Relaxed structures from a DFT study of interstitial H in amorphous In-Ga-Zn oxide (In:Ga:Zn = 10:1:1)

They can include metastable forms and reference structures, such as a clean host or a free molecule. Learned potentials proposed many of the starting structures, and made any amorphous part.

A periodic cell (Ga6HIn60O105Zn6, charge -1), relaxed in HSE06:
178
Lattice="13.3636 0 0 0 13.3636 0 0 0 13.3636" pbc="T T T"
In 6.289 10.01 0.118
In 10.934 12.8 0.08
In 4.287 3.289 0.194
In 10.659 3.436 0.286
O 3.41 8.121 0.251
O 0.916 6.036 0.562
In 8.174 6.546 0.707
O 10.793 10.595 0.737
O 2.269 13.051 0.797
O 11.148 1.408 0.94
O 4.286 5.517 0.908
O 1.412 9.967 0.9
O 12.522 4.069 1.022
In 7.68 3.368 1.155
O 4.428 10.647 1.187
Zn 8.18 12.705 1.166
O 2.586 3.045 1.341
O 6.723 8.259 1.336
In 12.76 9.908 1.257
In 2.668 6.732 1.583
O 7.153 11.168 1.633
O 7.875 1.257 1.767
O 5.677 2.946 1.835
O 4.686 0.097 1.859
In 12.909 2.118 1.941
O 7.203 5.231 2.002
O 9.927 12.712 2.16
In 2.716 1.144 2.277
O 9.639 3.319 2.255
O 12.603 7.907 2.309
In 13.116 5.617 2.43
In 2.748 10.008 2.426
Zn 5.211 4.729 2.601
In 8.106 9.415 2.697
O 8.897 7.278 2.829
Zn 5.457 7.942 2.836
In 6.138 1.104 2.891
In 9.839 1.276 2.853
O 12.456 11.162 2.881
In 5.42 11.418 2.887
O 3.571 8.138 3.027
H 13.201 8.156 3.037
In 10.365 10.889 3.109
O 0.816 1.069 3.186
O 1.592 6.307 3.308
O 0.48 3.797 3.395
Zn 10.786 7.496 3.439
O 11.421 5.702 3.606
O 11.642 2.167 3.786
O 5.593 6.226 3.844
O 6.279 9.486 3.849
O 3.493 11.431 3.75
O 1.356 9.334 3.929
In 7.71 6.013 3.982
O 6.55 12.627 4.039
O 4.059 3.831 4.095
In 10.525 3.96 4.188
O 3.395 1.06 4.324
In 2.185 4.575 4.333
O 11.018 9.098 4.374
In 0.006 10.698 4.604
O 8.511 4.279 4.702
O 6.106 1.713 4.835
In 0.164 2.25 4.849
O 9.141 1.21 4.903
Ga 2.942 12.727 4.919
In 2.53 7.931 4.967
O 10.227 11.581 5.115
Ga 4.468 2.475 5.292
O 1.195 12.281 5.386
O 3.074 6.002 5.725
In 7.654 2.736 5.792
In 5.174 5.732 5.878
O 6.943 7.009 5.934
In 6.271 9.031 5.879
Ga 9.601 13.073 5.915
In 6.217 12.755 6.034
O 1.313 3.726 6.078
O 11.254 3.815 6.2
O 4.114 8.833 6.216
In 10.418 9.741 6.215
O 5.79 3.759 6.321
O 0.907 7.44 6.303
O 12.652 10.188 6.435
O 4.042 12.475 6.39
O 13.32 1.383 6.733
O 8.341 9.15 6.807
O 8.126 12.562 6.912
O 3.632 2.247 6.955
Ga 12.972 8.45 7.026
O 6.054 10.765 7.031
In 11.222 2.024 7.214
O 11.236 7.694 7.223
O 10.735 0.059 7.339
In 1.596 5.658 7.341
In 0.62 12.478 7.336
O 9.063 5.486 7.44
O 8.756 2.385 7.504
In 11.191 5.546 7.505
In 3.912 10.554 7.505
O 6.126 0.842 7.555
In 1.582 2.454 7.82
O 5.009 5.711 7.935
In 8.127 7.229 7.852
In 4.164 0.467 8.148
O 1.88 10.782 8.126
In 8.062 10.814 8.145
O 13.129 5.115 8.232
O 10.29 10.388 8.215
In 4.713 3.658 8.266
O 2.036 0.346 8.389
In 7.924 0.77 8.718
O 2.611 4.231 8.71
O 13.136 8.705 8.825
O 2.421 6.917 8.884
In 8.716 3.935 8.961
In 4.554 7.326 9.059
O 6.554 7.839 9.05
O 12.994 12.455 9.119
O 11.668 2.212 9.203
O 4.135 12.02 9.227
O 3.864 9.284 9.347
In 10.95 12.135 9.305
In 11.148 8.75 9.425
In 1.694 8.852 9.447
O 10.679 4.833 9.496
O 8.92 12.406 9.505
O 6.355 3.474 9.585
O 4.116 1.966 9.677
O 9.211 7.953 9.751
O 0.821 2.476 9.875
O 7.019 10.521 9.928
In 12.581 4.03 10.019
In 2.105 11.984 9.982
Zn 13.079 0.815 10.109
O 8.852 2.157 10.165
O 8.156 5.468 10.211
O 6.719 0.247 10.376
In 2.406 5.468 10.517
In 5.024 10.729 10.615
Ga 10.547 1.861 10.704
O 11.705 7.165 10.825
In 7.418 8.526 10.829
O 4.485 6.062 10.896
O 1.126 10.345 10.898
O 11.063 10.382 10.862
O 11.312 0.213 11.044
In 2.542 1.946 11.026
In 5.791 1.872 11.03
In 9.893 6.201 11.005
In 6.419 4.976 11.092
O 1.427 0.162 11.263
In 7.845 12.043 11.314
O 0.464 5.075 11.393
O 1.783 7.719 11.361
O 11.324 3.205 11.704
Zn 12.79 10.671 11.679
O 5.489 8.957 11.805
O 3.347 11.269 11.824
O 2.793 3.832 11.973
In 13.317 7.072 12.138
O 6.877 6.65 12.331
O 8.223 9.84 12.293
O 5.951 11.793 12.344
O 4.171 1.308 12.402
O 6.106 3.423 12.462
In 2.36 9.522 12.486
In 10.26 9.294 12.593
In 4.908 7.079 12.762
O 12.516 8.911 12.793
O 8.984 12.867 12.789
O 9.686 7.293 12.851
Ga 0.872 0.038 13.056
O 12.893 12.133 13.069
O 8.917 4.501 13.218
In 1.046 3.917 13.256
In 4.178 12.615 13.314
O 0.473 1.825 13.357
